Relaxed structures from a DFT study of Si on In's site at the P core of the 30° Shockley partial in InP (F-43m)

They can include metastable forms and reference structures, such as a clean host or a free molecule. Learned potentials proposed many of the starting structures, and made any amorphous part.

The defect in the dipole's cell (In287P288Si, charge +1), relaxed in r2SCAN:
576
Lattice="22.3452 -20.4671 0.9988 21.172 20.4671 -0.9253 0 0 16.707" pbc="T T T"
P 13.006 9.771 -0.398
In 27.551 7.217 -0.255
P 27.515 9.776 -0.255
In 15.434 10.624 -0.27
In 29.908 10.643 -0.339
P 17.896 6.39 -0.225
P 25.144 6.372 -0.195
In 20.319 7.23 -0.189
P 20.286 9.783 -0.204
In 22.701 10.629 -0.2
P 15.467 13.185 -0.244
P 22.703 13.186 -0.158
In 17.891 14.04 -0.168
In 25.109 14.035 -0.194
In 25.222 3.816 -0.136
P 17.967 16.598 -0.073
P 25.138 16.592 -0.106
In 20.39 17.469 -0.051
In 15.846 0.471 0.066
In 27.998 -2.984 0.233
In 13.529 -3.014 0.326
P 13.437 -0.399 0.291
P 30.531 -7.239 0.393
P 32.976 -3.746 0.37
In 11.174 -6.57 0.488
In 32.95 -6.326 0.486
P 11.22 -4.043 0.506
P 8.737 -7.277 0.623
In 6.354 -3.016 0.742
In 35.417 -2.929 0.852
P 6.459 -0.452 0.909
In 4.103 0.462 1.016
P 42.97 -0.44 1.106
In 40.572 0.426 1.171
P 35.622 -0.397 1.283
P 4.416 3.001 1.254
In 6.854 3.845 1.308
P 6.923 6.393 1.425
In 35.926 3.886 1.52
P 10.132 -0.555 1.643
P 35.968 6.439 1.559
In 9.365 7.189 1.624
P 33.521 3.126 1.69
In 31.146 7.285 1.703
P 31.129 9.834 1.732
In 11.797 10.667 1.668
P 11.934 2.663 1.753
P 14.223 6.322 1.769
P 28.763 6.385 1.828
P 16.645 9.762 1.827
In 26.319 10.634 1.841
In 14.318 3.761 1.862
In 28.828 3.823 1.888
P 21.529 6.379 1.905
In 16.654 7.202 1.854
In 23.943 7.226 1.894
P 23.91 9.784 1.885
In 19.067 10.622 1.883
P 19.089 13.181 1.923
P 26.319 13.195 1.879
In 21.504 14.04 1.939
P 31.263 -0.457 1.978
Si 12.199 0.379 2.031
P 19.189 2.978 1.953
P 26.427 2.966 1.957
In 21.606 3.825 1.968
P 21.567 16.599 2.034
In 23.976 17.467 2.007
P 24.169 -0.443 2.106
In 19.361 0.432 2.126
In 26.574 0.411 2.069
P 16.957 -0.433 2.17
P 19.532 -17.48 2.301
In 21.937 -16.617 2.254
P 22.005 -14.059 2.337
In 24.419 -13.209 2.344
In 21.996 -6.393 2.336
P 21.928 -3.838 2.257
In 17.12 -2.988 2.29
In 24.344 -2.993 2.267
In 33.508 0.658 2.334
In 17.198 -13.19 2.399
P 24.444 -10.651 2.372
P 17.198 -10.632 2.425
In 19.608 -9.794 2.375
In 26.864 -9.807 2.418
P 19.583 -7.236 2.354
P 26.855 -7.249 2.384
In 14.753 -6.415 2.445
P 14.722 -3.849 2.397
P 29.232 -3.845 2.356
In 31.653 -2.955 2.394
In 29.28 -6.402 2.461
In 9.996 -3.08 2.497
P 31.733 -10.704 2.565
In 12.373 -9.821 2.568
P 12.356 -7.265 2.611
P 34.165 -7.227 2.602
In 7.546 -6.417 2.72
In 36.599 -6.402 2.831
P 7.588 -3.852 2.781
P 36.66 -3.843 2.922
In 7.844 0.461 2.85
In 39.106 -3.008 3.021
P 2.986 -0.44 3.107
P 39.375 -0.459 3.241
In 0.593 0.437 3.165
In 36.982 0.374 3.353
P 8.142 2.948 3.383
P 37.099 2.96 3.573
P 10.606 6.246 3.71
In 34.773 7.268 3.666
In 10.613 3.654 3.752
In 32.379 3.984 3.806
P 32.344 6.515 3.796
In 13.004 7.2 3.836
P 13.007 9.771 3.772
In 29.925 10.658 3.832
In 27.558 7.235 3.917
P 27.525 9.793 3.92
In 15.431 10.63 3.904
P 15.456 13.193 3.931
P 15.542 2.977 3.988
P 30.035 2.964 3.964
In 17.975 3.823 4.031
In 25.221 3.82 4.037
P 17.888 6.374 3.954
P 25.153 6.378 3.979
In 20.311 7.224 3.987
P 20.287 9.78 3.972
In 22.703 10.632 3.976
P 22.716 13.192 4.015
In 17.88 14.04 4.013
In 25.125 14.05 3.981
P 13.08 -0.347 4.084
In 30.121 0.384 4.105
P 22.816 2.97 4.064
P 17.945 16.597 4.116
P 25.194 16.614 4.064
In 20.364 17.465 4.13
P 27.729 -0.456 4.196
P 20.576 -0.438 4.203
In 15.615 0.439 4.159
In 22.975 0.418 4.187
P 23.134 -17.473 4.341
In 25.551 -16.61 4.347
In 20.724 -2.99 4.341
In 18.317 -16.626 4.398
P 25.628 -14.055 4.437
In 20.794 -13.208 4.432
P 23.206 -7.243 4.434
In 18.38 -6.395 4.446
P 18.32 -3.839 4.376
P 25.562 -3.848 4.376
In 13.445 -2.954 4.403
In 27.984 -2.998 4.419
P 18.387 -14.061 4.475
In 28.049 -13.206 4.504
P 20.81 -10.647 4.463
P 28.091 -10.647 4.518
In 15.999 -9.797 4.527
In 23.225 -9.8 4.458
P 15.975 -7.241 4.517
In 25.627 -6.403 4.462
P 32.991 -3.735 4.544
P 13.601 -10.653 4.623
In 30.522 -9.806 4.63
P 30.535 -7.233 4.568
In 11.115 -6.364 4.675
In 32.954 -6.318 4.66
P 11.056 -3.76 4.704
P 8.733 -7.25 4.799
In 6.432 -2.995 4.911
In 35.458 -2.971 5.023
P 6.742 -0.436 5.014
In 4.289 0.431 5.145
In 33.594 0.651 5.133
P 42.889 -0.442 5.295
In 40.496 0.43 5.375
P 4.449 2.984 5.418
P 35.842 -0.472 5.486
In 6.881 3.826 5.478
P 6.937 6.382 5.584
In 35.952 3.895 5.679
P 35.976 6.446 5.742
In 9.379 7.176 5.772
In 11.797 10.667 5.839
P 11.85 2.904 5.938
P 33.565 3.103 5.863
In 31.139 7.296 5.902
P 31.127 9.843 5.913
In 14.288 3.808 6.048
In 28.816 3.827 6.03
P 14.235 6.364 5.95
P 28.757 6.389 6
In 16.665 7.221 6.03
P 16.652 9.778 6
In 26.309 10.616 6.017
P 19.191 2.975 6.131
P 26.418 2.966 6.131
In 21.607 3.819 6.145
P 21.526 6.373 6.079
In 23.94 7.217 6.067
P 23.901 9.773 6.06
In 19.075 10.628 6.058
P 19.096 13.186 6.094
P 26.295 13.172 6.061
In 21.51 14.044 6.109
P 16.908 -0.429 6.227
P 31.468 -0.386 6.181
In 19.326 0.424 6.244
P 21.575 16.603 6.197
In 23.983 17.478 6.162
P 24.142 -0.448 6.3
In 26.537 0.411 6.272
In 21.922 -16.613 6.433
P 21.922 -3.838 6.446
In 17.087 -2.979 6.436
P 19.514 -17.477 6.478
P 21.999 -14.055 6.516
In 24.412 -13.198 6.523
P 24.445 -10.641 6.549
P 19.579 -7.233 6.541
In 21.993 -6.394 6.52
P 14.681 -3.812 6.484
P 29.259 -3.822 6.53
In 24.337 -2.997 6.451
In 12.045 0.414 6.477
In 17.205 -13.185 6.577
P 17.2 -10.629 6.613
In 19.61 -9.791 6.557
In 26.868 -9.797 6.598
P 26.866 -7.237 6.562
In 14.745 -6.383 6.585
In 29.293 -6.384 6.636
In 31.682 -2.91 6.57
P 31.738 -10.713 6.728
In 12.374 -9.825 6.703
P 12.358 -7.271 6.7
P 34.163 -7.227 6.777
In 7.521 -6.457 6.909
In 9.909 -3.103 6.93
In 36.596 -6.404 7.019
P 7.517 -3.908 7.001
P 36.649 -3.847 7.129
In 39.087 -2.993 7.21
P 3.01 -0.427 7.2
In 7.662 0.454 7.249
In 0.611 0.438 7.284
P 39.316 -0.441 7.465
In 36.922 0.453 7.608
P 8.09 2.968 7.589
P 9.912 -0.628 7.728
P 37.101 3.01 7.764
In 34.76 7.282 7.842
P 10.581 6.322 7.91
In 10.554 3.75 7.955
In 32.365 3.901 7.955
P 32.352 6.457 7.962
In 13.001 7.223 8.016
P 13.009 9.791 7.95
In 29.905 10.637 8.013
P 15.559 2.98 8.148
P 29.999 2.997 8.129
P 17.898 6.391 8.129
In 27.549 7.213 8.098
P 20.286 9.783 8.149
P 27.512 9.771 8.098
In 15.438 10.634 8.081
P 15.47 13.193 8.108
In 30.176 0.448 8.212
P 22.81 2.964 8.245
In 17.974 3.843 8.201
In 25.219 3.813 8.218
P 25.142 6.369 8.158
In 20.319 7.229 8.163
In 22.7 10.627 8.153
P 22.698 13.184 8.194
In 17.893 14.044 8.185
In 25.103 14.033 8.159
P 25.127 16.589 8.245
P 27.78 -0.44 8.345
P 17.968 16.602 8.28
In 20.39 17.471 8.303
P 13.495 -0.474 8.403
P 20.505 -0.431 8.372
In 15.84 0.445 8.359
In 22.921 0.41 8.367
P 23.141 -17.473 8.505
In 25.56 -16.611 8.505
P 18.277 -3.823 8.543
In 20.69 -2.982 8.514
In 18.329 -16.614 8.586
P 25.635 -14.055 8.601
In 20.798 -13.202 8.613
P 20.816 -10.642 8.642
In 23.231 -9.796 8.638
P 23.213 -7.239 8.612
In 18.355 -6.382 8.621
In 25.633 -6.396 8.639
P 25.573 -3.839 8.553
In 13.535 -3.029 8.62
In 27.997 -2.985 8.589
P 18.391 -14.051 8.657
In 28.062 -13.218 8.67
P 28.095 -10.657 8.691
In 15.977 -9.779 8.7
P 15.941 -7.214 8.685
P 30.534 -7.241 8.743
P 32.978 -3.746 8.722
P 13.572 -10.624 8.801
In 30.525 -9.815 8.799
In 11.17 -6.571 8.838
In 32.952 -6.325 8.837
P 11.221 -4.053 8.848
P 8.733 -7.286 8.976
In 6.339 -3.008 9.098
In 35.419 -2.928 9.205
P 6.389 -0.444 9.246
In 4.056 0.472 9.36
P 42.969 -0.438 9.462
In 40.572 0.427 9.526
P 35.625 -0.396 9.638
P 4.408 3.006 9.606
In 6.854 3.84 9.665
P 6.924 6.392 9.779
In 35.927 3.888 9.874
P 35.968 6.442 9.914
P 9.974 -0.635 9.972
P 33.522 3.127 10.044
In 9.361 7.209 9.973
In 11.799 10.676 10.02
P 11.9 2.925 10.071
P 14.249 6.39 10.12
In 31.145 7.283 10.057
P 31.128 9.832 10.085
In 14.308 3.838 10.199
In 28.826 3.82 10.242
P 28.761 6.382 10.181
In 16.676 7.236 10.207
In 23.94 7.22 10.248
P 16.657 9.79 10.18
P 23.905 9.777 10.238
In 19.079 10.636 10.237
In 26.312 10.622 10.194
P 26.304 13.18 10.231
P 31.265 -0.458 10.332
P 19.183 2.977 10.307
P 26.425 2.964 10.311
In 21.599 3.822 10.322
P 21.526 6.376 10.258
P 19.094 13.193 10.277
In 21.508 14.046 10.293
In 26.563 0.409 10.422
P 21.569 16.604 10.388
In 23.977 17.469 10.361
P 16.924 -0.422 10.515
P 24.154 -0.443 10.458
In 12.245 0.412 10.453
In 19.332 0.428 10.474
In 21.937 -16.616 10.608
P 21.915 -3.833 10.61
In 17.093 -2.975 10.641
In 24.333 -2.993 10.62
P 19.532 -17.479 10.654
P 22.007 -14.058 10.691
In 24.422 -13.209 10.698
P 24.447 -10.651 10.726
In 19.604 -9.786 10.729
P 26.858 -7.25 10.738
P 19.573 -7.228 10.707
In 21.989 -6.389 10.69
P 14.695 -3.832 10.743
P 29.235 -3.848 10.709
In 31.654 -2.956 10.748
In 33.51 0.658 10.687
In 17.195 -13.18 10.753
P 17.192 -10.62 10.78
In 26.868 -9.808 10.772
In 14.743 -6.394 10.794
In 29.284 -6.406 10.814
In 9.957 -3.1 10.828
P 31.732 -10.687 10.917
In 12.37 -9.819 10.921
P 12.352 -7.265 10.963
P 34.167 -7.219 10.956
In 7.529 -6.439 11.071
P 7.559 -3.885 11.132
In 36.601 -6.397 11.184
In 7.829 0.432 11.165
P 36.663 -3.839 11.276
In 39.109 -3.006 11.376
P 2.983 -0.439 11.471
In 0.591 0.437 11.525
P 39.378 -0.457 11.598
In 36.984 0.374 11.708
P 8.138 2.931 11.734
P 37.1 2.96 11.927
In 34.772 7.272 12.02
In 10.589 3.732 12.089
P 10.591 6.309 12.085
P 32.344 6.515 12.15
P 13.01 9.789 12.129
In 32.38 3.985 12.16
In 13.005 7.221 12.188
In 29.924 10.655 12.186
P 15.531 2.978 12.321
P 30.035 2.964 12.317
P 17.892 6.379 12.306
P 25.151 6.376 12.333
In 20.314 7.226 12.342
In 27.557 7.232 12.271
P 20.29 9.782 12.326
P 27.524 9.79 12.274
In 15.435 10.642 12.258
In 22.704 10.633 12.33
P 15.459 13.202 12.286
In 25.126 14.05 12.334
P 22.812 2.968 12.417
In 17.96 3.826 12.379
In 25.218 3.818 12.391
P 22.717 13.194 12.37
In 17.884 14.045 12.368
P 25.196 16.613 12.419
P 27.727 -0.458 12.546
In 22.957 0.416 12.541
In 30.12 0.383 12.457
P 17.949 16.602 12.471
In 20.369 17.467 12.487
P 20.551 -0.434 12.56
In 15.661 0.436 12.576
P 23.133 -17.472 12.694
In 25.55 -16.609 12.701
P 18.302 -3.83 12.728
P 25.56 -3.848 12.726
In 20.71 -2.986 12.695
P 13.223 -0.429 12.71
In 18.318 -16.624 12.752
P 18.387 -14.058 12.826
P 25.631 -14.054 12.792
In 20.795 -13.206 12.784
P 20.81 -10.645 12.813
In 23.226 -9.8 12.809
P 23.205 -7.242 12.784
In 18.369 -6.387 12.8
In 25.626 -6.403 12.813
In 13.47 -2.982 12.817
In 27.983 -3 12.77
In 28.054 -13.207 12.859
P 28.094 -10.648 12.874
In 15.993 -9.78 12.883
P 15.959 -7.22 12.877
P 30.538 -7.234 12.926
P 32.992 -3.735 12.898
P 13.598 -10.648 12.978
In 30.525 -9.807 12.992
In 11.108 -6.358 13.023
In 32.956 -6.318 13.017
P 11.055 -3.76 13.041
P 8.73 -7.256 13.15
In 6.435 -3 13.261
In 35.459 -2.971 13.377
P 6.762 -0.442 13.368
In 4.307 0.427 13.502
In 33.594 0.651 13.486
P 42.896 -0.441 13.659
In 40.502 0.43 13.733
P 35.842 -0.472 13.84
P 4.449 2.981 13.771
In 6.881 3.82 13.812
P 6.936 6.376 13.944
In 35.953 3.895 14.032
P 35.977 6.446 14.095
P 33.566 3.103 14.217
In 9.372 7.181 14.155
In 11.798 10.666 14.2
P 11.857 2.894 14.273
P 14.236 6.369 14.3
In 31.14 7.298 14.256
P 31.127 9.845 14.268
In 14.286 3.814 14.379
In 28.816 3.828 14.384
P 21.527 6.375 14.435
P 28.757 6.39 14.354
In 16.666 7.224 14.38
In 23.941 7.219 14.421
P 16.653 9.781 14.353
P 23.904 9.776 14.415
In 19.076 10.63 14.411
In 26.312 10.62 14.371
P 19.099 13.188 14.449
P 26.303 13.178 14.415
P 31.468 -0.386 14.533
P 19.188 2.975 14.479
P 26.418 2.966 14.483
In 21.605 3.82 14.497
In 21.513 14.046 14.464
In 23.991 17.477 14.518
P 24.141 -0.448 14.648
In 19.333 0.426 14.628
In 26.536 0.411 14.621
P 21.582 16.605 14.553
P 16.917 -0.43 14.652
P 19.515 -17.477 14.831
In 21.924 -16.614 14.788
P 21.921 -3.839 14.794
In 17.095 -2.982 14.808
In 24.337 -2.997 14.801
P 22 -14.056 14.868
In 17.205 -13.184 14.928
In 24.413 -13.199 14.876
P 24.445 -10.641 14.902
In 19.61 -9.791 14.908
P 19.578 -7.234 14.889
P 26.865 -7.237 14.914
In 21.992 -6.394 14.87
P 14.686 -3.808 14.906
P 29.259 -3.822 14.882
In 31.682 -2.91 14.923
In 12.113 0.424 14.905
P 17.199 -10.627 14.962
In 26.868 -9.797 14.951
In 14.744 -6.382 14.968
In 29.292 -6.384 14.991
P 31.736 -10.709 15.101
In 12.373 -9.82 15.058
P 12.354 -7.264 15.054
P 34.163 -7.227 15.135
In 7.53 -6.449 15.259
In 9.936 -3.097 15.273
In 36.596 -6.404 15.376
P 7.539 -3.895 15.353
P 36.649 -3.847 15.484
In 39.087 -2.993 15.565
P 3.038 -0.428 15.565
In 0.631 0.435 15.645
In 7.701 0.447 15.6
P 39.315 -0.441 15.819
P 8.084 2.961 15.941
In 36.921 0.453 15.961
P 9.982 -0.603 16.105
P 37.1 3.009 16.117
In 34.76 7.282 16.195
In 10.553 3.685 16.291
In 32.365 3.901 16.308
P 10.589 6.269 16.287
P 32.352 6.458 16.316
In 12.999 7.2 16.373
P 15.562 2.987 16.49
P 29.999 2.998 16.482
In 30.177 0.449 16.563
P 22.813 2.966 16.597
In 17.984 3.844 16.551
P 20.53 -0.434 16.737
P 27.781 -0.439 16.694
In 22.94 0.413 16.724
P 23.144 -17.474 16.86
In 18.33 -16.616 16.938
In 25.563 -16.615 16.859
P 18.297 -3.834 16.901
P 25.575 -3.839 16.902
In 20.707 -2.986 16.871
P 18.391 -14.054 17.007
P 25.633 -14.059 16.957
In 20.798 -13.204 16.965
In 28.057 -13.219 17.024
P 28.092 -10.657 17.046
P 20.817 -10.644 16.992
In 23.23 -9.797 16.989
P 15.952 -7.229 17.047
P 23.214 -7.24 16.962
In 18.365 -6.393 16.977
In 25.634 -6.395 16.99
In 15.982 -9.791 17.055
P 13.573 -10.625 17.154
In 30.521 -9.812 17.163
